Relaxed structures from a DFT study of interstitial H in amorphous In-Ga-Zn oxide (In:Ga:Zn = 1:3:2)

They can include metastable forms and reference structures, such as a clean host or a free molecule. Learned potentials proposed many of the starting structures, and made any amorphous part.

A periodic cell (Ga36HIn12O96Zn24, charge +1), relaxed in r2SCAN:
169
Lattice="12.8947 0 0 0 12.8947 0 0 0 12.8947" pbc="T T T"
O 6.579 10.107 0.126
O 11.611 0.114 0.196
O 9.199 10.627 0.299
O 9.616 2.864 0.364
Ga 10.586 4.445 0.373
O 6.229 6.953 0.385
O 11.148 8.347 0.404
O 6.202 12.755 0.592
Zn 3.465 3.18 0.716
O 3.265 7.369 0.664
Ga 0.716 4.893 0.826
O 6.975 2.932 0.854
O 12.217 3.69 0.936
In 5.09 8.566 0.973
O 4.079 10.382 1.088
In 6.469 5.021 1.25
O 0.864 9.746 1.221
Zn 2.284 11.197 1.178
Ga 7.582 11.54 1.179
O 8.919 0.037 1.513
Ga 6.109 1.408 1.525
O 0.322 6.551 1.522
Ga 9.968 9.455 1.622
O 2.23 4.346 1.676
O 10.236 5.645 1.734
Zn 1.785 7.94 1.71
Ga 10.69 12.492 1.738
Ga 11.485 7.006 1.773
O 0.902 1.509 1.954
O 4.444 2.036 2.079
Zn 8.84 1.955 2.083
O 11.107 10.79 2.255
H 8.006 6.873 2.623
O 8.477 8.958 2.566
In 12.156 2.528 2.826
O 5.075 4.7 2.781
O 6.638 11.115 2.83
Zn 4.714 11.329 2.789
O 2.956 12.196 2.795
O 7.785 5.962 2.925
Zn 2.45 1.145 3.041
O 4.937 7.875 3.009
O 11.251 8.274 3.035
O 7.16 1.369 3.071
O 11.199 0.585 3.2
In 12.745 9.879 3.23
O 10.043 3.125 3.272
Ga 9.436 4.938 3.427
Ga 1.847 4.37 3.462
O 1.517 8.63 3.539
Ga 4.607 3.085 3.628
Ga 4.407 6.228 3.583
O 0.039 4.34 3.708
O 2.609 5.974 3.94
Ga 7.75 9.991 3.92
O 2.782 2.921 4.081
O 0.685 11.617 4.106
Ga 12.377 0.051 4.528
Ga 7.451 0.249 4.476
O 10.628 5.874 4.503
O 8.579 11.647 4.461
Zn 4.553 8.863 4.611
O 0.022 1.763 4.742
O 4.115 10.722 4.657
O 8.186 4.218 4.815
Ga 1.751 7.397 4.841
Ga 2.453 11.588 4.812
Zn 7.047 5.759 4.927
O 5.452 2.533 5.094
In 10.879 7.871 5.096
O 5.192 5.985 5.247
O 11.751 9.759 5.216
Zn 9.549 2.782 5.29
Ga 12.148 4.989 5.279
O 9.085 9.112 5.346
O 2.699 0.448 5.405
O 6.503 9.357 5.421
O 0.248 6.688 5.622
O 6.135 12.611 5.735
O 8.231 1.43 5.79
O 3.271 7.936 5.784
In 10.031 10.994 5.76
Zn 6.995 3.147 6.053
O 11.683 12.261 6.125
In 1.375 2.175 6.202
Zn 5.366 10.89 6.226
In 4.42 1.176 6.323
O 10.655 4.034 6.359
O 7.906 6.6 6.432
Ga 7.779 8.41 6.487
O 1.859 10.648 6.457
Zn 12.884 10.558 6.548
O 0.322 4.124 6.605
Ga 4.208 6.627 6.708
Zn 9.598 5.656 7.005
O 3.125 2.649 7.08
O 10.793 7.229 7.08
O 2.947 5.526 7.437
Zn 1.003 5.791 7.396
In 7.381 0.207 7.492
O 9.261 11.797 7.558
O 0.002 1.678 7.745
Ga 11.738 3.181 7.71
Zn 11.244 0.229 7.818
O 6.74 3.86 7.819
O 4.345 10.809 7.862
O 5.513 1.181 8.017
O 5.433 7.039 7.995
Ga 2.665 10.07 8.01
O 10.343 1.904 8.145
O 8.345 8.886 8.206
O 12.359 9.66 8.234
Ga 3.116 3.952 8.328
Zn 6.864 5.702 8.37
Ga 11.895 7.855 8.402
O 6.824 11.357 8.644
O 2.977 8.419 8.724
Ga 8.5 10.661 8.811
O 8.823 5.935 8.922
O 0.411 6.799 8.867
O 7.725 1.365 9.14
Ga 6.252 2.536 9.071
O 11.677 4.337 9.135
O 1.753 3.614 9.496
Ga 4.578 7.701 9.542
Ga 9.034 7.703 9.48
Ga 5.304 10.7 9.457
O 12.009 12.383 9.456
Zn 0.344 1.079 9.588
O 4.422 3.446 9.584
O 1.757 10.763 9.583
Ga 9.375 1.781 9.675
Ga 12.791 10.746 9.674
O 2.199 0.66 9.829
O 10.8 7.822 9.886
Zn 10.057 4.897 10.02
Zn 1.718 7.642 10.042
O 5.564 9.066 10.227
O 6.11 5.942 10.36
Zn 2.892 2.311 10.508
O 9.113 10.504 10.473
O 3.407 6.668 10.595
O 9.272 3.303 10.701
In 0.171 4.203 10.66
Ga 2.604 12.033 10.717
O 4.41 11.647 10.805
O 6.503 3.046 10.944
Ga 5.252 4.412 10.943
O 9.75 0.655 11.061
O 8.305 7.839 11.165
O 12.653 2.143 11.276
O 12.113 10.487 11.392
Zn 11.631 7.187 11.492
O 0.514 7.998 11.552
In 10.432 11.711 11.584
O 11.217 5.293 11.721
Ga 7.172 6.573 11.736
Zn 7.992 9.629 11.828
Ga 8 3.271 12.086
O 1.435 5.186 12.056
Zn 10.891 1.764 12.154
Ga 3.116 6.06 12.29
O 2.646 2.082 12.355
O 1.816 12.083 12.401
O 4.444 4.682 12.588
O 7.959 5.095 12.569
Ga 12.775 9.328 12.632
Zn 5.112 11.379 12.561
In 0.877 1.043 12.83

A periodic cell (Ga36HIn12O96Zn24, charge +1), relaxed in HSE06:
169
Lattice="12.8947 0 0 0 12.8947 0 0 0 12.8947" pbc="T T T"
O 6.572 10.09 0.139
O 11.596 0.099 0.196
O 9.19 10.629 0.312
O 9.626 2.87 0.356
Ga 10.598 4.444 0.383
O 6.217 6.943 0.393
O 11.137 8.36 0.416
O 3.258 7.374 0.644
O 6.224 12.756 0.585
Zn 3.47 3.185 0.708
Ga 0.715 4.897 0.822
O 6.994 2.939 0.855
O 12.221 3.696 0.953
In 5.076 8.554 0.977
O 4.081 10.375 1.095
O 0.85 9.748 1.218
Zn 2.283 11.192 1.182
Ga 7.581 11.537 1.189
In 6.499 5.025 1.264
O 8.928 0.031 1.525
Ga 6.133 1.409 1.514
O 0.307 6.55 1.509
Ga 9.97 9.464 1.634
O 2.221 4.341 1.669
O 10.244 5.643 1.74
Zn 1.767 7.938 1.687
Ga 10.697 12.491 1.747
Ga 11.479 7.013 1.772
O 0.887 1.504 1.939
O 4.475 2.044 2.051
Zn 8.852 1.954 2.082
O 11.115 10.789 2.261
H 8.023 6.87 2.628
O 8.492 8.969 2.59
In 12.168 2.526 2.832
O 5.095 4.701 2.772
O 6.639 11.114 2.83
Zn 4.705 11.318 2.795
O 2.949 12.2 2.806
O 7.805 5.961 2.924
Zn 2.42 1.141 3.05
O 4.927 7.864 3.005
O 11.253 8.272 3.04
O 7.168 1.362 3.068
O 11.217 0.589 3.199
In 12.743 9.869 3.236
O 10.056 3.127 3.278
Ga 9.457 4.936 3.437
Ga 1.857 4.354 3.454
O 1.497 8.605 3.529
Ga 4.623 3.076 3.601
Ga 4.414 6.216 3.583
O 0.054 4.319 3.726
O 2.621 5.954 3.93
Ga 7.748 10.005 3.926
O 2.805 2.909 4.048
O 0.686 11.597 4.115
Ga 12.385 0.039 4.521
Ga 7.454 0.262 4.486
O 10.645 5.882 4.505
O 8.576 11.656 4.469
Zn 4.563 8.852 4.616
O 0.08 1.733 4.719
O 4.105 10.71 4.659
O 8.196 4.226 4.818
Ga 1.761 7.377 4.822
Ga 2.453 11.591 4.825
Zn 7.067 5.776 4.926
O 5.449 2.535 5.08
In 10.853 7.884 5.087
O 5.204 5.976 5.24
O 11.734 9.762 5.213
Zn 9.548 2.796 5.301
Ga 12.162 4.997 5.285
O 2.707 0.439 5.436
O 9.084 9.128 5.357
O 6.507 9.365 5.425
O 0.277 6.667 5.623
O 6.137 12.619 5.736
O 8.226 1.437 5.798
O 3.28 7.903 5.764
In 10.022 11.005 5.763
Zn 6.988 3.147 6.05
O 11.668 12.265 6.11
In 1.363 2.165 6.223
Zn 5.355 10.903 6.221
In 4.418 1.2 6.315
O 10.659 4.047 6.367
O 7.915 6.625 6.425
Ga 7.783 8.427 6.493
Zn 12.874 10.549 6.545
O 1.849 10.653 6.464
O 0.316 4.117 6.615
Ga 4.212 6.602 6.699
Zn 9.601 5.677 7.009
O 3.113 2.655 7.069
O 10.805 7.243 7.062
O 2.954 5.513 7.442
Zn 1.014 5.799 7.391
In 7.37 0.204 7.491
O 9.236 11.786 7.549
O 12.892 1.688 7.748
Ga 11.738 3.195 7.718
Zn 11.26 0.246 7.806
O 6.738 3.86 7.821
O 4.336 10.821 7.865
O 5.518 1.196 7.997
O 5.413 7.022 8
Ga 2.655 10.096 8.018
O 10.349 1.912 8.149
O 8.339 8.892 8.216
O 12.354 9.665 8.242
Ga 3.116 3.941 8.332
Zn 6.857 5.695 8.396
Ga 11.885 7.866 8.399
O 2.956 8.438 8.708
O 6.817 11.368 8.652
Ga 8.487 10.667 8.818
O 8.828 5.937 8.924
O 0.4 6.815 8.852
O 7.726 1.362 9.127
Ga 6.258 2.535 9.066
O 11.692 4.324 9.161
O 12.032 12.388 9.425
O 1.764 3.606 9.508
Ga 4.544 7.726 9.514
Ga 9.023 7.702 9.485
Ga 5.293 10.714 9.454
Zn 0.357 1.069 9.586
O 4.427 3.437 9.581
O 1.748 10.767 9.597
Ga 9.371 1.776 9.669
Ga 12.781 10.752 9.678
O 2.207 0.65 9.837
O 10.787 7.82 9.878
Zn 10.063 4.886 10.03
Zn 1.702 7.65 10.034
O 5.542 9.073 10.199
O 6.117 5.916 10.37
Zn 2.908 2.296 10.509
O 9.091 10.523 10.483
O 3.396 6.699 10.59
O 9.26 3.295 10.695
In 0.185 4.175 10.67
Ga 2.602 12.028 10.728
O 4.404 11.642 10.815
O 6.504 3.032 10.947
Ga 5.256 4.394 10.943
O 9.774 0.644 11.037
O 8.28 7.836 11.16
O 12.665 2.135 11.29
O 12.092 10.503 11.392
Zn 11.633 7.182 11.479
O 0.493 8.024 11.548
In 10.406 11.705 11.608
O 11.218 5.292 11.733
Ga 7.155 6.57 11.741
Zn 7.987 9.624 11.837
Ga 8.002 3.279 12.084
O 1.423 5.193 12.05
Zn 10.89 1.747 12.155
Ga 3.113 6.065 12.271
O 2.643 2.083 12.355
O 1.817 12.093 12.409
O 4.422 4.684 12.56
O 7.949 5.098 12.572
Ga 12.753 9.342 12.633
Zn 5.122 11.373 12.569
In 0.888 1.047 12.828

A periodic cell (Ga36HIn12O96Zn24, net moment 1 μB), relaxed in r2SCAN:
169
Lattice="12.8947 0 0 0 12.8947 0 0 0 12.8947" pbc="T T T"
O 11.619 0.166 0.147
O 6.628 10.037 0.183
O 9.328 10.665 0.163
Ga 10.528 4.444 0.329
O 11.154 8.346 0.344
O 9.58 2.834 0.363
O 6.233 6.885 0.4
O 3.242 7.362 0.629
O 6.293 12.67 0.611
O 6.84 2.916 0.691
Zn 3.487 3.203 0.687
Ga 0.664 4.896 0.832
O 12.167 3.687 0.92
In 5.084 8.511 0.96
O 4.11 10.364 1.11
O 0.886 9.702 1.195
Zn 2.297 11.161 1.151
Ga 7.657 11.395 1.339
In 6.722 5.052 1.401
Ga 6.119 1.366 1.451
O 0.269 6.554 1.55
Ga 10.053 9.559 1.548
O 2.192 4.329 1.642
O 8.941 12.889 1.605
O 10.222 5.63 1.701
Ga 11.422 7.017 1.736
Zn 1.769 7.901 1.694
Ga 10.734 12.528 1.693
O 0.879 1.509 1.938
O 4.439 1.983 2.042
Zn 8.869 1.935 2.12
O 11.261 10.839 2.134
O 8.409 9.751 2.385
H 7.965 3.619 2.457
O 5.047 4.677 2.692
In 12.159 2.541 2.83
Zn 4.661 11.383 2.798
O 2.901 12.197 2.777
Zn 2.49 1.173 2.924
O 11.047 8.339 2.939
O 7.133 1.447 3.029
O 4.923 7.856 3.006
O 6.546 11.414 3.048
O 7.814 5.78 3.059
O 11.214 0.594 3.183
In 12.746 9.861 3.212
O 10.07 3.116 3.361
Ga 1.874 4.343 3.437
Ga 9.445 4.932 3.427
O 1.465 8.58 3.529
Ga 4.647 3.066 3.572
Ga 4.424 6.185 3.556
O 0.073 4.327 3.706
O 2.616 5.958 3.905
O 2.816 2.891 4.036
Ga 7.678 10.184 4.028
O 0.663 11.591 4.12
Ga 7.343 0.272 4.419
O 10.692 5.88 4.441
Ga 12.376 0.051 4.513
Zn 4.513 8.87 4.578
O 8.565 11.758 4.588
O 0.022 1.755 4.745
O 4.048 10.713 4.657
Ga 1.755 7.357 4.833
Ga 2.417 11.609 4.822
Zn 7.065 5.77 4.867
In 10.785 7.864 5.044
O 5.476 2.554 5.065
O 5.183 5.909 5.226
O 11.713 9.725 5.178
O 8.383 4.347 5.275
Ga 12.188 4.974 5.282
O 9.009 9.151 5.264
Zn 9.588 2.734 5.367
O 6.445 9.441 5.432
O 2.697 0.438 5.454
O 0.262 6.672 5.636
O 6.067 12.647 5.734
O 8.167 1.45 5.764
O 3.277 7.906 5.759
In 10.03 10.998 5.779
Zn 6.991 3.189 6.077
O 11.692 12.243 6.113
In 1.399 2.155 6.184
Zn 5.279 10.939 6.223
In 4.431 1.214 6.314
O 10.793 4 6.309
O 7.791 6.68 6.41
Ga 7.716 8.464 6.463
Zn 12.862 10.516 6.515
O 1.829 10.64 6.455
O 0.417 4.111 6.601
Ga 4.228 6.596 6.677
Zn 9.456 5.564 6.804
O 10.706 7.189 7.013
O 3.14 2.68 7.054
Zn 1.031 5.793 7.391
In 7.37 0.218 7.45
O 2.968 5.542 7.47
O 9.258 11.809 7.56
O 0.031 1.655 7.74
Ga 11.806 3.182 7.69
Zn 11.267 0.24 7.798
O 6.613 3.886 7.827
O 4.309 10.847 7.878
O 5.484 1.151 8.04
O 5.41 7.068 7.984
Ga 2.641 10.088 8.007
O 10.361 1.919 8.085
O 8.331 8.907 8.167
O 12.32 9.633 8.201
Ga 3.103 3.949 8.333
Ga 11.827 7.815 8.327
Zn 6.826 5.718 8.358
O 6.806 11.376 8.632
O 2.937 8.428 8.684
O 8.788 5.911 8.849
O 0.364 6.803 8.824
Ga 8.477 10.67 8.793
O 7.738 1.414 9.064
Ga 6.214 2.532 9.052
O 11.677 4.325 9.116
Ga 8.984 7.676 9.424
O 12.006 12.366 9.433
O 1.734 3.611 9.499
Ga 4.53 7.721 9.514
Ga 5.288 10.724 9.457
Zn 0.352 1.067 9.587
Ga 9.386 1.8 9.616
O 4.385 3.418 9.593
Ga 12.784 10.72 9.637
O 1.748 10.767 9.581
O 2.203 0.651 9.842
O 10.755 7.787 9.829
Zn 10.036 4.902 9.952
Zn 1.675 7.648 9.991
O 5.518 9.08 10.21
O 6.091 5.937 10.363
O 9.123 10.49 10.428
Zn 2.879 2.315 10.526
O 3.357 6.696 10.561
O 9.298 3.295 10.688
In 0.144 4.203 10.657
Ga 2.607 12.026 10.734
O 4.415 11.64 10.843
O 6.505 3.061 10.888
Ga 5.23 4.405 10.931
O 9.758 0.66 10.991
O 8.259 7.831 11.117
O 12.644 2.144 11.246
Zn 11.604 7.186 11.44
O 12.138 10.488 11.363
O 0.491 7.989 11.507
In 10.457 11.722 11.505
O 11.185 5.292 11.684
Ga 7.167 6.542 11.739
Zn 8.05 9.631 11.833
Ga 7.982 3.262 12.045
Zn 10.864 1.789 12.106
O 1.358 5.22 12.054
Ga 3.063 6.056 12.245
O 2.631 2.06 12.37
O 1.799 12.067 12.403
O 4.317 4.663 12.49
O 8.038 5.086 12.547
Ga 12.786 9.319 12.6
Zn 5.192 11.34 12.578
In 0.852 1.04 12.816

A periodic cell (Ga36HIn12O96Zn24, net moment 1 μB), relaxed in HSE06:
169
Lattice="12.8947 0 0 0 12.8947 0 0 0 12.8947" pbc="T T T"
O 11.576 0.168 0.19
O 9.683 2.915 0.228
Ga 10.623 4.503 0.237
O 6.624 10.083 0.196
O 9.302 10.744 0.212
O 11.165 8.446 0.326
O 6.245 6.944 0.41
O 3.256 7.417 0.601
O 6.302 12.704 0.646
Zn 3.454 3.213 0.661
Ga 0.7 4.946 0.773
O 7.157 2.881 0.896
O 12.205 3.752 0.9
In 5.083 8.553 0.974
O 0.875 9.758 1.202
O 4.132 10.418 1.156
Zn 2.309 11.219 1.193
Ga 7.659 11.413 1.348
Ga 6.126 1.418 1.405
In 6.704 5.09 1.386
O 0.297 6.598 1.495
O 2.187 4.356 1.624
O 10.263 5.729 1.571
Ga 10.052 9.606 1.57
O 8.891 0.075 1.692
Ga 11.472 7.112 1.661
Zn 1.783 7.956 1.676
Ga 10.692 12.584 1.756
O 0.845 1.538 1.879
Zn 8.857 2.057 1.928
O 4.526 2.101 1.965
O 11.21 10.896 2.223
O 8.379 9.715 2.365
O 5.039 4.746 2.658
In 12.149 2.552 2.777
Zn 4.673 11.435 2.837
O 2.89 12.251 2.824
O 11.057 8.356 2.925
O 4.936 7.884 3.004
O 7.839 5.527 3.06
O 6.6 11.475 3.112
O 11.209 0.664 3.239
Zn 2.183 1.134 3.21
O 7.055 1.423 3.163
O 9.968 3.172 3.219
Ga 9.582 5.014 3.222
In 12.74 9.879 3.216
Ga 1.835 4.381 3.408
Ga 4.549 3.156 3.501
O 1.45 8.589 3.523
Ga 4.42 6.226 3.56
O 0.04 4.302 3.688
H 6.569 2.019 3.814
O 2.609 5.975 3.876
O 2.796 2.949 4.025
Ga 7.724 10.115 4.031
O 0.667 11.579 4.138
Ga 7.398 0.07 4.438
O 10.689 5.868 4.411
Ga 12.381 0.048 4.525
O 0.33 1.65 4.578
Zn 4.531 8.877 4.588
O 8.673 11.661 4.563
O 4.065 10.717 4.663
Ga 1.754 7.363 4.816
Ga 2.433 11.602 4.832
O 5.56 2.552 4.889
Zn 7.1 5.681 4.873
In 10.809 7.839 5.032
O 5.192 5.883 5.206
O 11.737 9.69 5.195
Zn 9.507 2.762 5.259
Ga 12.193 4.953 5.276
O 9.034 9.1 5.263
O 2.744 0.447 5.435
O 6.475 9.448 5.429
O 8.322 4.3 5.543
O 0.277 6.644 5.618
O 8.146 1.388 5.73
O 3.292 7.878 5.732
O 6.085 12.609 5.748
In 10.07 10.93 5.826
O 11.691 12.245 6.104
In 4.483 1.229 6.228
In 1.42 2.173 6.227
Zn 6.946 3.134 6.224
O 10.846 3.899 6.197
Zn 5.284 10.917 6.246
O 7.751 6.692 6.397
Ga 7.726 8.46 6.468
Zn 12.884 10.519 6.515
O 1.85 10.669 6.465
O 0.443 4.097 6.58
Ga 4.249 6.578 6.658
Zn 9.403 5.55 6.793
O 3.212 2.699 6.992
O 10.728 7.129 6.982
Zn 1.058 5.774 7.383
In 7.385 0.219 7.459
O 3 5.528 7.473
Ga 11.777 3.149 7.647
O 9.27 11.796 7.563
O 0.015 1.642 7.688
Zn 11.203 0.212 7.795
O 6.542 3.875 7.932
O 4.313 10.859 7.9
O 5.523 1.203 7.954
O 5.401 7.069 7.982
Ga 2.642 10.12 8.022
O 10.339 1.908 8.086
O 8.349 8.926 8.166
O 12.332 9.619 8.192
Ga 3.172 3.931 8.313
Ga 11.829 7.799 8.294
Zn 6.822 5.721 8.382
O 6.814 11.39 8.642
O 2.923 8.446 8.655
O 8.786 5.939 8.838
O 0.362 6.79 8.814
Ga 8.48 10.68 8.812
O 7.712 1.368 9.117
Ga 6.203 2.493 9.126
O 11.701 4.288 9.074
O 1.766 3.587 9.432
Ga 8.979 7.688 9.426
O 12.026 12.367 9.387
Zn 0.364 1.044 9.537
Ga 4.508 7.759 9.476
Ga 5.297 10.744 9.469
Ga 9.365 1.822 9.614
O 4.399 3.384 9.627
Ga 12.769 10.72 9.625
O 1.738 10.764 9.593
O 2.212 0.627 9.813
O 10.752 7.814 9.793
Zn 10.075 4.92 9.892
Zn 1.675 7.658 9.971
O 5.506 9.092 10.194
O 6.107 5.903 10.376
Zn 2.88 2.289 10.494
O 3.369 6.734 10.547
O 9.105 10.544 10.459
O 9.207 3.366 10.582
In 0.197 4.203 10.59
Ga 2.606 12.02 10.733
O 4.42 11.658 10.852
O 9.807 0.701 10.977
O 6.464 2.985 11.015
Ga 5.247 4.388 10.954
O 8.247 7.858 11.113
O 12.706 2.147 11.223
Zn 11.651 7.238 11.38
O 12.121 10.544 11.355
O 0.505 8.068 11.49
In 10.437 11.757 11.546
O 11.244 5.336 11.599
Ga 7.142 6.581 11.736
Zn 8.045 9.657 11.849
Ga 8.023 3.305 12.028
O 1.395 5.242 11.998
Zn 10.95 1.787 12.08
Ga 3.1 6.098 12.227
O 2.656 2.054 12.335
O 1.81 12.075 12.405
O 4.335 4.694 12.498
O 7.971 5.106 12.549
Ga 12.802 9.393 12.587
Zn 5.186 11.378 12.597
In 0.895 1.046 12.794

A periodic cell (Ga36HIn12O96Zn24, charge -1), relaxed in r2SCAN:
169
Lattice="12.8947 0 0 0 12.8947 0 0 0 12.8947" pbc="T T T"
O 11.596 0.149 0.153
O 6.614 9.978 0.204
O 9.311 10.65 0.174
Ga 10.505 4.44 0.331
O 11.156 8.344 0.339
O 9.605 2.811 0.364
O 6.272 6.821 0.455
O 6.841 2.836 0.608
O 3.245 7.354 0.612
O 6.275 12.603 0.62
Zn 3.51 3.198 0.666
Ga 0.662 4.893 0.845
O 12.164 3.694 0.922
In 5.106 8.46 0.977
O 4.099 10.32 1.119
Zn 2.3 11.149 1.148
O 0.884 9.695 1.189
Ga 6.14 1.34 1.398
Ga 7.656 11.385 1.363
O 8.909 0.001 1.629
O 2.208 4.329 1.629
In 6.981 5.089 1.564
O 0.271 6.557 1.556
Ga 10.052 9.55 1.558
O 10.206 5.644 1.68
Ga 11.415 7.004 1.735
Zn 1.78 7.897 1.685
Ga 10.696 12.534 1.709
O 0.87 1.504 1.939
O 4.449 1.964 2
Zn 8.817 2.052 2.13
O 11.259 10.84 2.124
H 8.203 3.895 2.366
O 8.416 9.766 2.406
O 5.154 4.669 2.704
In 12.146 2.539 2.839
Zn 4.657 11.364 2.786
O 2.904 12.197 2.771
Zn 2.514 1.182 2.876
O 11.047 8.342 2.927
O 7.099 1.454 3.018
O 4.898 7.846 3.018
O 6.535 11.392 3.066
O 11.223 0.569 3.193
O 7.904 6.175 3.183
In 12.74 9.848 3.205
O 10.133 3.113 3.417
Ga 1.908 4.32 3.429
Ga 9.35 4.943 3.423
Ga 4.706 3.043 3.522
O 1.464 8.564 3.52
Ga 4.471 6.152 3.561
O 0.111 4.31 3.711
O 2.654 5.934 3.906
O 2.865 2.869 3.999
Ga 7.666 10.169 4.047
O 0.669 11.567 4.12
Ga 7.34 0.282 4.4
O 10.704 5.865 4.407
Ga 12.386 0.035 4.507
Zn 4.493 8.857 4.586
O 8.545 11.749 4.611
O 0.035 1.736 4.745
O 4.043 10.705 4.656
Ga 1.762 7.329 4.813
Ga 2.419 11.609 4.822
Zn 7.09 5.909 4.883
In 10.749 7.843 5.018
O 5.474 2.555 5.058
O 8.355 4.374 5.209
O 11.697 9.704 5.173
Zn 9.582 2.754 5.337
Ga 12.171 4.967 5.256
O 5.195 5.928 5.255
O 8.995 9.141 5.285
O 2.691 0.424 5.481
O 6.436 9.428 5.459
O 0.27 6.653 5.621
O 8.163 1.46 5.749
O 6.061 12.651 5.722
O 3.255 7.906 5.769
In 10.028 10.992 5.78
Zn 6.985 3.232 6.031
O 11.698 12.227 6.11
In 1.389 2.144 6.19
Zn 5.276 10.946 6.216
In 4.428 1.229 6.3
O 10.757 4.028 6.336
O 7.784 6.676 6.518
Ga 7.712 8.466 6.5
Zn 12.858 10.494 6.502
O 1.824 10.638 6.457
O 0.386 4.1 6.596
Ga 4.21 6.6 6.687
Zn 9.465 5.567 6.838
O 3.128 2.695 7.039
O 10.7 7.2 7.005
In 7.371 0.228 7.424
Zn 1.003 5.79 7.373
O 2.941 5.545 7.469
O 9.262 11.805 7.565
O 0.025 1.658 7.745
Ga 11.79 3.187 7.69
Zn 11.278 0.237 7.789
O 6.627 3.905 7.798
O 4.303 10.86 7.875
O 5.482 1.165 8.023
O 5.388 7.069 7.996
Ga 2.638 10.096 8.008
O 10.36 1.908 8.078
O 8.329 8.913 8.2
O 12.318 9.636 8.2
Ga 3.08 3.952 8.331
Ga 11.812 7.823 8.325
Zn 6.832 5.735 8.351
O 6.803 11.388 8.624
O 2.937 8.44 8.686
O 0.351 6.809 8.81
Ga 8.473 10.683 8.807
O 8.798 5.906 8.888
O 7.735 1.412 9.046
Ga 6.222 2.552 9.018
O 11.666 4.315 9.126
O 12.022 12.368 9.42
O 1.718 3.607 9.503
Ga 4.529 7.728 9.527
Ga 8.979 7.673 9.456
Ga 5.286 10.736 9.451
Zn 0.359 1.068 9.588
Ga 9.384 1.778 9.608
O 4.374 3.427 9.57
Ga 12.783 10.722 9.636
O 1.748 10.772 9.585
O 2.214 0.656 9.837
O 10.754 7.812 9.837
Zn 10.023 4.877 9.982
Zn 1.664 7.65 9.974
O 5.519 9.094 10.205
O 6.085 5.964 10.379
O 9.1 10.487 10.447
Zn 2.881 2.325 10.531
O 3.339 6.708 10.553
O 9.305 3.255 10.7
In 0.127 4.187 10.672
Ga 2.607 12.033 10.738
O 6.522 3.107 10.821
O 4.414 11.635 10.849
Ga 5.225 4.416 10.911
O 9.758 0.628 10.972
O 8.254 7.81 11.147
O 12.632 2.125 11.246
Zn 11.607 7.172 11.436
O 12.135 10.489 11.362
O 0.487 7.992 11.496
In 10.444 11.704 11.532
O 11.184 5.283 11.681
Ga 7.178 6.498 11.777
Zn 8.036 9.607 11.849
Ga 7.965 3.234 12.045
Zn 10.843 1.773 12.103
O 1.326 5.231 12.055
Ga 3.039 6.048 12.229
O 2.608 2.054 12.369
O 4.252 4.639 12.425
O 1.795 12.065 12.405
O 8.105 5.063 12.54
Ga 12.777 9.312 12.599
Zn 5.183 11.276 12.581
In 0.831 1.033 12.821
